Relaxed surfaces of PtPd2Se (Cmcm)

Miller indices refer to the conventional cell with roughly a = 7.7 Å, b = 5.5 Å, c = 6.3 Å. A slab's termination, or an adsorbate's site, needn't be the most stable one. Unless it was free, the lattice is the bulk crystal's, which may come from another functional.

A (001) slab (16 Pd, 8 Pt and 8 Se atoms), relaxed in r2SCAN with the first 14 atoms held:
32
Lattice="4.7068 0 0 -1.6695 8.9102 0 0 0 27.3129" pbc="T T F"
Pd 2.511 0.538 12.027
Pd 0.2 2.252 12.027
Se 2.549 3.015 12.027
Pd -0.678 4.993 12.027
Pd 1.718 6.707 12.027
Se -0.639 7.47 12.027
Pt 0 0 13.656
Pt 1.519 4.455 13.656
Se 3.676 1.44 15.286
Pd 1.319 2.203 15.286
Pd 3.715 3.918 15.286
Se 0.488 5.895 15.286
Pd 2.838 6.658 15.286
Pd 0.527 8.373 15.286
Se 3.008 2.206 7.5
Pt 4.431 0.457 7.992
Se 0.541 5.726 8.5
Pd 2.928 6.571 8.9
Pd 0.532 8.152 8.968
Pd 3.939 3.605 9.21
Pd 1.563 1.886 9.34
Pt 1.585 4.517 10.36
Pt 2.984 8.795 10.453
Pt 1.572 4.571 16.86
Pt 2.971 8.848 16.953
Pd -0.044 2.569 17.972
Pd 2.286 0.851 18.103
Pd -0.683 5.214 18.345
Pd 1.628 6.794 18.413
Se -0.692 7.639 18.813
Pt 1.794 3.998 19.321
Se 3.218 2.249 19.813

A (001) slab (16 Pd, 8 Pt and 8 Se atoms), relaxed in r2SCAN with the first 17 atoms held:
32
Lattice="4.7068 0 0 -1.6695 8.9102 0 0 0 27.3129" pbc="T T F"
Se 3.008 2.206 6.25
Pt 4.431 0.457 6.742
Se 0.541 5.726 7.25
Pd 2.928 6.571 7.65
Pd 0.532 8.152 7.718
Pd 3.939 3.605 7.96
Pd 1.563 1.886 8.09
Pt 1.585 4.517 9.11
Pt 2.984 8.795 9.203
Pd 2.511 0.538 10.777
Pd 0.2 2.252 10.777
Se 2.549 3.015 10.777
Pd -0.678 4.993 10.777
Pd 1.718 6.707 10.777
Se -0.639 7.47 10.777
Pt 0 0 12.406
Pt 1.519 4.455 12.406
Se 0.324 6.001 13.798
Se 3.637 1.473 13.994
Pd 2.707 6.777 14.098
Pd 3.603 3.969 14.194
Pd 0.367 8.465 14.247
Pd 1.273 2.303 14.284
Pt 1.32 4.783 15.554
Pt 4.466 0.086 15.789
Pd -0.259 2.736 16.8
Pd 2.101 1.028 16.884
Pd -0.93 5.415 17.008
Pd 1.371 6.988 17.121
Se -0.918 7.785 17.666
Pt 1.54 4.269 18.035
Se 2.919 2.504 18.583

A (001) slab with O added as an adsorbate (1 O, 32 Pd, 16 Pt and 16 Se atoms), relaxed in r2SCAN with the first 34 atoms held:
65
Lattice="3.0373 8.9102 0 -9.4137 0 0 0 0 27.3129" pbc="T T F"
Se -6.406 2.206 6.25
Se -1.699 2.206 6.25
Pt -4.983 0.457 6.742
Pt -0.276 0.457 6.742
Se -4.165 5.726 7.25
Se 0.541 5.726 7.25
Pd -6.486 6.571 7.65
Pd -1.779 6.571 7.65
Pd -4.174 8.152 7.718
Pd 0.532 8.152 7.718
Pd -5.474 3.605 7.96
Pd -0.767 3.605 7.96
Pd -7.851 1.886 8.09
Pd -3.144 1.886 8.09
Pt -7.829 4.517 9.11
Pt -3.122 4.517 9.11
Pt -1.723 8.795 9.203
Pt 2.984 8.795 9.203
Pd -6.903 0.538 10.777
Pd -2.196 0.538 10.777
Pd -4.507 2.252 10.777
Pd 0.2 2.252 10.777
Se -6.864 3.015 10.777
Se -2.157 3.015 10.777
Pd -5.384 4.993 10.777
Pd -0.678 4.993 10.777
Pd -2.988 6.707 10.777
Pd 1.718 6.707 10.777
Se -5.346 7.47 10.777
Se -0.639 7.47 10.777
Pt -4.707 0 12.406
Pt 0 0 12.406
Pt -3.188 4.455 12.406
Pt 1.519 4.455 12.406
Se -4.335 5.999 13.828
Se 0.375 5.965 13.894
Se -5.778 1.494 13.972
Se -1.049 1.455 14.013
Pd -6.683 6.749 14.095
Pd -1.961 6.781 14.083
Pd -3.416 2.312 14.222
Pd -5.79 3.983 14.192
Pd -1.063 3.961 14.181
Pd -4.343 8.468 14.231
Pd 0.375 8.462 14.232
Pd -8.131 2.307 14.316
Pt -3.304 4.798 15.581
Pt 1.384 4.732 15.655
Pt -0.291 0.016 15.816
Pt -4.969 0.095 15.753
Pd -4.893 2.744 16.715
Pd -2.623 1.092 16.834
Pd -0.288 2.722 16.806
Pd -7.35 0.978 16.931
Pd -5.633 5.426 16.984
Pd -0.975 5.388 17.041
Pd -3.355 7.021 17.151
Pd 1.401 6.984 17.238
Se -0.959 7.859 17.635
Se -5.616 7.788 17.69
Pt -7.603 3.856 18.122
Pt -3.232 4.321 18.084
O 0.656 5.406 18.373
Se -6.126 2.125 18.623
Se -1.86 2.531 18.581

A (001) slab with O added as an adsorbate (1 O, 32 Pd, 16 Pt and 16 Se atoms), relaxed in r2SCAN with the first 34 atoms held:
65
Lattice="3.0373 8.9102 0 -9.4137 0 0 0 0 27.3129" pbc="T T F"
Se -6.406 2.206 6.25
Se -1.699 2.206 6.25
Pt -4.983 0.457 6.742
Pt -0.276 0.457 6.742
Se -4.165 5.726 7.25
Se 0.541 5.726 7.25
Pd -6.486 6.571 7.65
Pd -1.779 6.571 7.65
Pd -4.174 8.152 7.718
Pd 0.532 8.152 7.718
Pd -5.474 3.605 7.96
Pd -0.767 3.605 7.96
Pd -7.851 1.886 8.09
Pd -3.144 1.886 8.09
Pt -7.829 4.517 9.11
Pt -3.122 4.517 9.11
Pt -1.723 8.795 9.203
Pt 2.984 8.795 9.203
Pd -6.903 0.538 10.777
Pd -2.196 0.538 10.777
Pd -4.507 2.252 10.777
Pd 0.2 2.252 10.777
Se -6.864 3.015 10.777
Se -2.157 3.015 10.777
Pd -5.384 4.993 10.777
Pd -0.678 4.993 10.777
Pd -2.988 6.707 10.777
Pd 1.718 6.707 10.777
Se -5.346 7.47 10.777
Se -0.639 7.47 10.777
Pt -4.707 0 12.406
Pt 0 0 12.406
Pt -3.188 4.455 12.406
Pt 1.519 4.455 12.406
Se 0.368 6 13.835
Se -4.324 5.947 13.934
Se -5.761 1.476 13.99
Se -1.042 1.49 13.98
Pd -1.038 3.964 14.1
Pd -1.968 6.739 14.055
Pd -6.66 6.77 14.137
Pd -8.1 2.296 14.25
Pd -5.791 3.966 14.166
Pd -4.29 8.439 14.206
Pd 0.42 8.463 14.177
Pd -3.409 2.295 14.266
Pt -3.19 4.708 15.643
Pt 1.292 4.747 15.611
Pt -4.911 0.054 15.743
Pt -0.144 0.14 15.756
Pd -4.903 2.78 16.689
Pd -5.632 5.518 16.718
Pd -2.565 1.016 16.836
Pd -7.178 1.002 16.956
Pd 0.044 2.654 16.959
Pd 1.482 7.044 17.083
Pd -0.753 5.395 17.244
Pd -3.189 6.94 17.168
Se -5.517 7.797 17.607
Se -0.784 7.86 17.623
Pt -2.67 3.528 17.949
Pt -7.668 4.374 18.095
O -2.497 5.362 18.459
Se -6.313 2.567 18.567
Se -1.312 1.809 18.707

A (001) slab (32 Pd, 16 Pt and 16 Se atoms), relaxed in r2SCAN with the first 34 atoms held:
64
Lattice="3.0373 8.9102 0 -9.4137 0 0 0 0 27.3129" pbc="T T F"
Se -6.406 2.206 6.25
Se -1.699 2.206 6.25
Pt -4.983 0.457 6.742
Pt -0.276 0.457 6.742
Se -4.165 5.726 7.25
Se 0.541 5.726 7.25
Pd -6.486 6.571 7.65
Pd -1.779 6.571 7.65
Pd -4.174 8.152 7.718
Pd 0.532 8.152 7.718
Pd -5.474 3.605 7.96
Pd -0.767 3.605 7.96
Pd -7.851 1.886 8.09
Pd -3.144 1.886 8.09
Pt -7.829 4.517 9.11
Pt -3.122 4.517 9.11
Pt -1.723 8.795 9.203
Pt 2.984 8.795 9.203
Pd -6.903 0.538 10.777
Pd -2.196 0.538 10.777
Pd -4.507 2.252 10.777
Pd 0.2 2.252 10.777
Se -6.864 3.015 10.777
Se -2.157 3.015 10.777
Pd -5.384 4.993 10.777
Pd -0.678 4.993 10.777
Pd -2.988 6.707 10.777
Pd 1.718 6.707 10.777
Se -5.346 7.47 10.777
Se -0.639 7.47 10.777
Pt -4.707 0 12.406
Pt 0 0 12.406
Pt -3.188 4.455 12.406
Pt 1.519 4.455 12.406
Se -4.371 6.004 13.805
Se 0.336 6.002 13.806
Se -5.759 1.475 14.002
Se -1.05 1.474 14.005
Pd -6.698 6.772 14.09
Pd -1.991 6.772 14.091
Pd -5.795 3.972 14.182
Pd -1.09 3.971 14.185
Pd -4.325 8.469 14.233
Pd 0.383 8.469 14.23
Pd -8.124 2.306 14.288
Pd -3.418 2.305 14.289
Pt -3.371 4.783 15.557
Pt 1.339 4.784 15.557
Pt -4.929 0.071 15.787
Pt -0.226 0.068 15.791
Pd -4.945 2.72 16.794
Pd -0.236 2.718 16.793
Pd -7.294 1.01 16.884
Pd -2.588 1.014 16.884
Pd -5.614 5.397 17.02
Pd -0.906 5.396 17.019
Pd -3.313 6.975 17.134
Pd 1.394 6.972 17.138
Se -5.605 7.769 17.665
Se -0.898 7.77 17.662
Pt -7.86 4.253 18.037
Pt -3.151 4.255 18.036
Se -6.477 2.489 18.578
Se -1.767 2.492 18.577

A (001) slab with OH added as an adsorbate (1 H, 1 O, 32 Pd, 16 Pt and 16 Se atoms), relaxed in r2SCAN with the first 34 atoms held:
66
Lattice="3.0373 8.9102 0 -9.4137 0 0 0 0 27.3129" pbc="T T F"
Se -6.406 2.206 6.25
Se -1.699 2.206 6.25
Pt -4.983 0.457 6.742
Pt -0.276 0.457 6.742
Se -4.165 5.726 7.25
Se 0.541 5.726 7.25
Pd -6.486 6.571 7.65
Pd -1.779 6.571 7.65
Pd -4.174 8.152 7.718
Pd 0.532 8.152 7.718
Pd -5.474 3.605 7.96
Pd -0.767 3.605 7.96
Pd -7.851 1.886 8.09
Pd -3.144 1.886 8.09
Pt -7.829 4.517 9.11
Pt -3.122 4.517 9.11
Pt -1.723 8.795 9.203
Pt 2.984 8.795 9.203
Pd -6.903 0.538 10.777
Pd -2.196 0.538 10.777
Pd -4.507 2.252 10.777
Pd 0.2 2.252 10.777
Se -6.864 3.015 10.777
Se -2.157 3.015 10.777
Pd -5.384 4.993 10.777
Pd -0.678 4.993 10.777
Pd -2.988 6.707 10.777
Pd 1.718 6.707 10.777
Se -5.346 7.47 10.777
Se -0.639 7.47 10.777
Pt -4.707 0 12.406
Pt 0 0 12.406
Pt -3.188 4.455 12.406
Pt 1.519 4.455 12.406
Pd -5.605 4.322 13.792
Se 0.672 6.191 13.831
Se -5.522 1.737 13.893
Se -0.825 1.705 13.947
Se -3.956 6.224 13.866
Pd -0.95 4.221 14.139
Pd -4.107 8.709 14.087
Pd 0.582 8.716 14.125
Pd -7.86 2.528 14.44
Pd -6.349 7.002 14.36
Pd -1.629 6.963 14.429
Pd -3.218 2.559 14.498
Pt 1.568 4.991 15.658
Pt -4.716 0.472 15.777
Pt 0.111 0.469 15.825
Pt -3.26 4.999 15.78
Pd -5.575 3.337 16.243
Pd -0.128 3.102 16.72
Pd 1.375 7.472 16.675
Pd -2.325 1.193 16.987
Pd -0.883 5.699 16.999
Pd -5.573 5.949 16.984
Pd -3.209 7.422 16.96
Pd -7.01 1.261 17.206
Se -0.798 8.075 17.634
Se -5.391 8.205 17.759
Pt -3.424 3.497 17.885
Pt -7.382 4.187 18.118
Se -5.609 2.722 18.638
Se -1.388 2.672 18.669
O 0.514 5.269 18.866
H 0.875 6.12 19.154

A (001) slab with OH added as an adsorbate (1 H, 1 O, 32 Pd, 16 Pt and 16 Se atoms), relaxed in r2SCAN with the first 34 atoms held:
66
Lattice="3.0373 8.9102 0 -9.4137 0 0 0 0 27.3129" pbc="T T F"
Se -6.406 2.206 6.25
Se -1.699 2.206 6.25
Pt -4.983 0.457 6.742
Pt -0.276 0.457 6.742
Se -4.165 5.726 7.25
Se 0.541 5.726 7.25
Pd -6.486 6.571 7.65
Pd -1.779 6.571 7.65
Pd -4.174 8.152 7.718
Pd 0.532 8.152 7.718
Pd -5.474 3.605 7.96
Pd -0.767 3.605 7.96
Pd -7.851 1.886 8.09
Pd -3.144 1.886 8.09
Pt -7.829 4.517 9.11
Pt -3.122 4.517 9.11
Pt -1.723 8.795 9.203
Pt 2.984 8.795 9.203
Pd -6.903 0.538 10.777
Pd -2.196 0.538 10.777
Pd -4.507 2.252 10.777
Pd 0.2 2.252 10.777
Se -6.864 3.015 10.777
Se -2.157 3.015 10.777
Pd -5.384 4.993 10.777
Pd -0.678 4.993 10.777
Pd -2.988 6.707 10.777
Pd 1.718 6.707 10.777
Se -5.346 7.47 10.777
Se -0.639 7.47 10.777
Pt -4.707 0 12.406
Pt 0 0 12.406
Pt -3.188 4.455 12.406
Pt 1.519 4.455 12.406
Se -4.432 5.97 13.796
Se -5.887 1.469 13.909
Se -1.168 1.369 14.004
Se 0.343 5.814 14.013
Pd -2.072 6.749 13.989
Pd -5.857 3.951 14.142
Pd -6.768 6.727 14.093
Pd -3.507 2.248 14.232
Pd -8.255 2.3 14.18
Pd -1.187 3.896 14.256
Pd -4.405 8.424 14.281
Pd 0.283 8.351 14.314
Pt -3.535 4.723 15.588
Pt -0.282 0.018 15.813
Pt -5.104 0.153 15.754
Pt 1.467 4.584 15.849
Pd -1.131 5.837 16.389
Pd -0.468 2.643 16.732
Pd -2.72 0.893 16.837
Pd -7.411 1.295 16.761
Pd -4.779 2.705 16.95
Pd -3.535 7.082 17.003
Pd 1.306 7.004 17.2
Pd -5.603 5.346 17.255
Se -5.749 7.77 17.738
Se -1.065 7.906 17.66
Se -7.014 3.417 17.871
Pt -2.921 4.299 18.081
Pt 0.315 4.65 18.27
Se -1.905 2.238 18.58
O -1.343 5.043 19.436
H -1.454 5.996 19.55

A (001) slab with OH added as an adsorbate (1 H, 1 O, 32 Pd, 16 Pt and 16 Se atoms), relaxed in r2SCAN with the first 34 atoms held:
66
Lattice="3.0373 8.9102 0 -9.4137 0 0 0 0 27.3129" pbc="T T F"
Se -6.406 2.206 6.25
Se -1.699 2.206 6.25
Pt -4.983 0.457 6.742
Pt -0.276 0.457 6.742
Se -4.165 5.726 7.25
Se 0.541 5.726 7.25
Pd -6.486 6.571 7.65
Pd -1.779 6.571 7.65
Pd -4.174 8.152 7.718
Pd 0.532 8.152 7.718
Pd -5.474 3.605 7.96
Pd -0.767 3.605 7.96
Pd -7.851 1.886 8.09
Pd -3.144 1.886 8.09
Pt -7.829 4.517 9.11
Pt -3.122 4.517 9.11
Pt -1.723 8.795 9.203
Pt 2.984 8.795 9.203
Pd -6.903 0.538 10.777
Pd -2.196 0.538 10.777
Pd -4.507 2.252 10.777
Pd 0.2 2.252 10.777
Se -6.864 3.015 10.777
Se -2.157 3.015 10.777
Pd -5.384 4.993 10.777
Pd -0.678 4.993 10.777
Pd -2.988 6.707 10.777
Pd 1.718 6.707 10.777
Se -5.346 7.47 10.777
Se -0.639 7.47 10.777
Pt -4.707 0 12.406
Pt 0 0 12.406
Pt -3.188 4.455 12.406
Pt 1.519 4.455 12.406
Se 0.268 6.025 13.748
Pd -3.528 2.187 13.903
Se -5.86 1.355 14.045
Se -1.127 1.44 13.953
Pd -1.036 3.938 13.979
Se -4.373 5.852 13.993
Pd -6.737 6.754 14.063
Pd -8.181 2.215 14.212
Pd -5.846 3.874 14.221
Pd -2.059 6.767 14.185
Pd 0.33 8.425 14.282
Pd -4.42 8.368 14.368
Pt 1.196 4.719 15.47
Pt -3.249 4.398 15.559
Pt -0.401 0.106 15.833
Pt -4.83 0.161 15.881
Pd -2.679 1.867 16.556
Pd -5.758 5.678 16.573
Pd -7.321 0.842 16.896
Pd -0.017 2.616 16.909
Pd -5.251 2.832 16.897
Pd -3.335 7.005 16.979
Pd 1.203 6.952 17.012
Pd -0.993 5.182 17.133
Se -1.027 7.642 17.667
Se -5.742 7.829 17.697
Pt -7.665 4.371 17.949
Pt -3.783 4.632 18.118
Se -1.865 3.194 18.378
Se -6.777 2.353 18.645
O -4.419 4.742 19.977
H -5.173 5.345 19.988

A (001) slab (32 Pd, 16 Pt and 16 Se atoms), relaxed in r2SCAN with the first 34 atoms held:
64
Lattice="3.0373 8.9102 0 -9.4137 0 0 0 0 27.3129" pbc="T T F"
Se -6.406 2.206 6.25
Se -1.699 2.206 6.25
Pt -4.983 0.457 6.742
Pt -0.276 0.457 6.742
Se -4.165 5.726 7.25
Se 0.541 5.726 7.25
Pd -6.486 6.571 7.65
Pd -1.779 6.571 7.65
Pd -4.174 8.152 7.718
Pd 0.532 8.152 7.718
Pd -5.474 3.605 7.96
Pd -0.767 3.605 7.96
Pd -7.851 1.886 8.09
Pd -3.144 1.886 8.09
Pt -7.829 4.517 9.11
Pt -3.122 4.517 9.11
Pt -1.723 8.795 9.203
Pt 2.984 8.795 9.203
Pd -6.903 0.538 10.777
Pd -2.196 0.538 10.777
Pd -4.507 2.252 10.777
Pd 0.2 2.252 10.777
Se -6.864 3.015 10.777
Se -2.157 3.015 10.777
Pd -5.384 4.993 10.777
Pd -0.678 4.993 10.777
Pd -2.988 6.707 10.777
Pd 1.718 6.707 10.777
Se -5.346 7.47 10.777
Se -0.639 7.47 10.777
Pt -4.707 0 12.406
Pt 0 0 12.406
Pt -3.188 4.455 12.406
Pt 1.519 4.455 12.406
Pd -5.615 4.353 13.83
Se 0.739 6.221 13.845
Se -3.963 6.253 13.839
Se -5.488 1.771 13.877
Se -0.776 1.738 13.951
Pd -0.919 4.272 13.958
Pd -4.092 8.743 14.073
Pd 0.609 8.726 14.132
Pd -6.336 7.029 14.411
Pd -1.602 6.966 14.393
Pd -7.819 2.552 14.493
Pd -3.147 2.553 14.527
Pt -3.265 5.012 15.721
Pt 1.54 4.998 15.699
Pt -4.752 0.442 15.753
Pt 0.145 0.501 15.853
Pd -5.419 3.244 16.248
Pd -0.532 3.122 16.464
Pd -2.331 1.135 16.929
Pd -0.902 5.823 16.892
Pd -3.27 7.438 16.908
Pd 1.475 7.437 16.856
Pd -5.599 5.847 16.97
Pd -6.957 1.214 17.305
Se -0.754 8.153 17.652
Pt -3.045 3.506 17.84
Se -5.449 8.145 17.752
Pt -7.673 3.728 17.954
Se -5.408 2.93 18.604
Se -0.687 4.091 18.663

A (001) slab with O added as an adsorbate (1 O, 32 Pd, 16 Pt and 16 Se atoms), relaxed in r2SCAN with the first 34 atoms held:
65
Lattice="3.0373 8.9102 0 -9.4137 0 0 0 0 27.3129" pbc="T T F"
Se -6.406 2.206 6.25
Se -1.699 2.206 6.25
Pt -4.983 0.457 6.742
Pt -0.276 0.457 6.742
Se -4.165 5.726 7.25
Se 0.541 5.726 7.25
Pd -6.486 6.571 7.65
Pd -1.779 6.571 7.65
Pd -4.174 8.152 7.718
Pd 0.532 8.152 7.718
Pd -5.474 3.605 7.96
Pd -0.767 3.605 7.96
Pd -7.851 1.886 8.09
Pd -3.144 1.886 8.09
Pt -7.829 4.517 9.11
Pt -3.122 4.517 9.11
Pt -1.723 8.795 9.203
Pt 2.984 8.795 9.203
Pd -6.903 0.538 10.777
Pd -2.196 0.538 10.777
Pd -4.507 2.252 10.777
Pd 0.2 2.252 10.777
Se -6.864 3.015 10.777
Se -2.157 3.015 10.777
Pd -5.384 4.993 10.777
Pd -0.678 4.993 10.777
Pd -2.988 6.707 10.777
Pd 1.718 6.707 10.777
Se -5.346 7.47 10.777
Se -0.639 7.47 10.777
Pt -4.707 0 12.406
Pt 0 0 12.406
Pt -3.188 4.455 12.406
Pt 1.519 4.455 12.406
Se -5.819 1.479 13.944
Pd -8.238 2.196 13.876
Se 0.339 5.987 13.853
Pd -5.69 3.991 13.988
Se -4.231 5.952 13.987
Se -1.107 1.372 14.087
Pd -3.446 2.254 14.142
Pd -1.098 3.968 14.146
Pd -6.676 6.706 14.05
Pd -1.937 6.819 14.288
Pd -4.324 8.442 14.285
Pd 0.355 8.403 14.263
Pt 1.325 4.709 15.542
Pt -3.264 4.578 15.735
Pt -4.908 0.257 15.846
Pt 2.803 8.806 15.839
Pd -6.705 2.535 16.099
Pd -0.166 2.573 16.624
Pd -5.668 5.173 16.868
Pd -3.42 7.078 16.899
Pd -2.464 0.862 17.054
Pd -1.005 5.459 17.092
Pd 1.288 6.98 17.26
Pt -4.452 2.721 17.354
Pd -7.621 0.618 17.545
Se -2.172 3.33 17.712
Se -5.748 7.424 17.735
Se -1.052 7.904 17.715
Pt -7.719 3.917 18.171
O 0.577 5.435 18.491
Se -6.256 2.156 18.806

A (001) slab with O added as an adsorbate (1 O, 32 Pd, 16 Pt and 16 Se atoms), relaxed in r2SCAN with the first 34 atoms held:
65
Lattice="3.0373 8.9102 0 -9.4137 0 0 0 0 27.3129" pbc="T T F"
Se -6.406 2.206 6.25
Se -1.699 2.206 6.25
Pt -4.983 0.457 6.742
Pt -0.276 0.457 6.742
Se -4.165 5.726 7.25
Se 0.541 5.726 7.25
Pd -6.486 6.571 7.65
Pd -1.779 6.571 7.65
Pd -4.174 8.152 7.718
Pd 0.532 8.152 7.718
Pd -5.474 3.605 7.96
Pd -0.767 3.605 7.96
Pd -7.851 1.886 8.09
Pd -3.144 1.886 8.09
Pt -7.829 4.517 9.11
Pt -3.122 4.517 9.11
Pt -1.723 8.795 9.203
Pt 2.984 8.795 9.203
Pd -6.903 0.538 10.777
Pd -2.196 0.538 10.777
Pd -4.507 2.252 10.777
Pd 0.2 2.252 10.777
Se -6.864 3.015 10.777
Se -2.157 3.015 10.777
Pd -5.384 4.993 10.777
Pd -0.678 4.993 10.777
Pd -2.988 6.707 10.777
Pd 1.718 6.707 10.777
Se -5.346 7.47 10.777
Se -0.639 7.47 10.777
Pt -4.707 0 12.406
Pt 0 0 12.406
Pt -3.188 4.455 12.406
Pt 1.519 4.455 12.406
Se -4.068 6.181 13.836
Se 0.624 6.166 13.837
Se -5.583 1.735 13.877
Se -0.881 1.725 13.892
Pd -5.676 4.239 14.084
Pd -0.978 4.228 14.112
Pd -4.156 8.687 14.109
Pd 0.542 8.677 14.134
Pd -6.453 6.96 14.309
Pd -7.928 2.511 14.388
Pd -3.232 2.524 14.418
Pd -1.714 6.945 14.374
Pt -4.818 0.432 15.739
Pt -0.029 0.426 15.745
Pt -3.314 4.979 15.73
Pt 1.457 4.968 15.706
Pd -5.165 3.086 16.575
Pd -0.231 2.983 16.674
Pd -5.673 5.867 16.828
Pd 1.347 7.447 16.802
Pd -2.412 1.219 16.868
Pd -0.95 5.813 16.864
Pd -3.344 7.434 16.871
Pd -7.15 1.247 17.042
Se -0.841 8.163 17.635
Se -5.532 8.14 17.668
Pt -2.625 3.691 17.904
Pt -7.448 3.789 17.99
Se -0.363 4.292 18.737
Se -4.643 2.88 18.865
O -5.92 4.069 19.277

A (001) slab with O added as an adsorbate (1 O, 32 Pd, 16 Pt and 16 Se atoms), relaxed in r2SCAN with the first 34 atoms held:
65
Lattice="3.0373 8.9102 0 -9.4137 0 0 0 0 27.3129" pbc="T T F"
Se -6.406 2.206 6.25
Se -1.699 2.206 6.25
Pt -4.983 0.457 6.742
Pt -0.276 0.457 6.742
Se -4.165 5.726 7.25
Se 0.541 5.726 7.25
Pd -6.486 6.571 7.65
Pd -1.779 6.571 7.65
Pd -4.174 8.152 7.718
Pd 0.532 8.152 7.718
Pd -5.474 3.605 7.96
Pd -0.767 3.605 7.96
Pd -7.851 1.886 8.09
Pd -3.144 1.886 8.09
Pt -7.829 4.517 9.11
Pt -3.122 4.517 9.11
Pt -1.723 8.795 9.203
Pt 2.984 8.795 9.203
Pd -6.903 0.538 10.777
Pd -2.196 0.538 10.777
Pd -4.507 2.252 10.777
Pd 0.2 2.252 10.777
Se -6.864 3.015 10.777
Se -2.157 3.015 10.777
Pd -5.384 4.993 10.777
Pd -0.678 4.993 10.777
Pd -2.988 6.707 10.777
Pd 1.718 6.707 10.777
Se -5.346 7.47 10.777
Se -0.639 7.47 10.777
Pt -4.707 0 12.406
Pt 0 0 12.406
Pt -3.188 4.455 12.406
Pt 1.519 4.455 12.406
Se 0.626 6.171 13.827
Se -5.609 1.709 13.886
Se -0.904 1.72 13.871
Se -4.081 6.161 13.861
Pd -5.69 4.205 14.13
Pd -0.972 4.214 14.102
Pd -4.164 8.663 14.126
Pd 0.526 8.684 14.115
Pd -7.972 2.489 14.352
Pd -3.257 2.502 14.369
Pd -6.424 6.949 14.358
Pd -1.723 6.94 14.366
Pt -3.258 4.952 15.712
Pt 1.447 4.953 15.685
Pt -4.792 0.424 15.753
Pt -0.113 0.46 15.766
Pd 1.25 7.474 16.643
Pd -4.884 2.939 16.75
Pd -0.203 2.965 16.712
Pd -7.146 1.301 16.862
Pd -2.46 1.301 16.945
Pd -0.912 5.797 16.904
Pd -5.648 5.895 16.911
Pd -3.231 7.369 17.009
Se -5.381 8.238 17.594
Se -0.802 8.206 17.681
Pt -7.255 3.781 17.923
Pt -2.557 3.789 17.961
Se -0.188 4.295 18.704
Se -4.922 4.357 18.689
O -5.738 8.466 19.177

A (001) slab (32 Pd, 16 Pt and 16 Se atoms), relaxed in r2SCAN with the first 34 atoms held:
64
Lattice="3.0373 8.9102 0 -9.4137 0 0 0 0 27.3129" pbc="T T F"
Se -6.406 2.206 6.25
Se -1.699 2.206 6.25
Pt -4.983 0.457 6.742
Pt -0.276 0.457 6.742
Se -4.165 5.726 7.25
Se 0.541 5.726 7.25
Pd -6.486 6.571 7.65
Pd -1.779 6.571 7.65
Pd -4.174 8.152 7.718
Pd 0.532 8.152 7.718
Pd -5.474 3.605 7.96
Pd -0.767 3.605 7.96
Pd -7.851 1.886 8.09
Pd -3.144 1.886 8.09
Pt -7.829 4.517 9.11
Pt -3.122 4.517 9.11
Pt -1.723 8.795 9.203
Pt 2.984 8.795 9.203
Pd -6.903 0.538 10.777
Pd -2.196 0.538 10.777
Pd -4.507 2.252 10.777
Pd 0.2 2.252 10.777
Se -6.864 3.015 10.777
Se -2.157 3.015 10.777
Pd -5.384 4.993 10.777
Pd -0.678 4.993 10.777
Pd -2.988 6.707 10.777
Pd 1.718 6.707 10.777
Se -5.346 7.47 10.777
Se -0.639 7.47 10.777
Pt -4.707 0 12.406
Pt 0 0 12.406
Pt -3.188 4.455 12.406
Pt 1.519 4.455 12.406
Se 0.306 6.039 13.764
Pd -8.21 2.178 13.865
Se -5.788 1.43 14.021
Pd -5.685 3.964 13.972
Se -4.238 5.931 13.998
Pd -6.673 6.721 14.039
Se -1.104 1.388 14.06
Pd -3.448 2.244 14.13
Pd -1.107 3.959 14.126
Pd -4.305 8.421 14.248
Pd -1.955 6.83 14.307
Pd 0.336 8.427 14.332
Pt 1.311 4.708 15.393
Pt -3.29 4.53 15.729
Pt 2.856 8.862 15.797
Pt -4.917 0.215 15.944
Pd -6.736 2.577 16.095
Pd -0.131 2.544 16.675
Pd -5.666 5.156 16.859
Pd -0.908 5.328 16.96
Pd -3.337 6.972 16.973
Pd -2.432 0.795 17.088
Pd 1.347 6.872 17.106
Pt -4.468 2.686 17.39
Pd -7.527 0.592 17.555
Se -2.177 3.275 17.729
Se -5.715 7.433 17.669
Se -0.927 7.709 17.718
Pt -7.909 4.224 18.007
Se -6.458 2.459 18.724
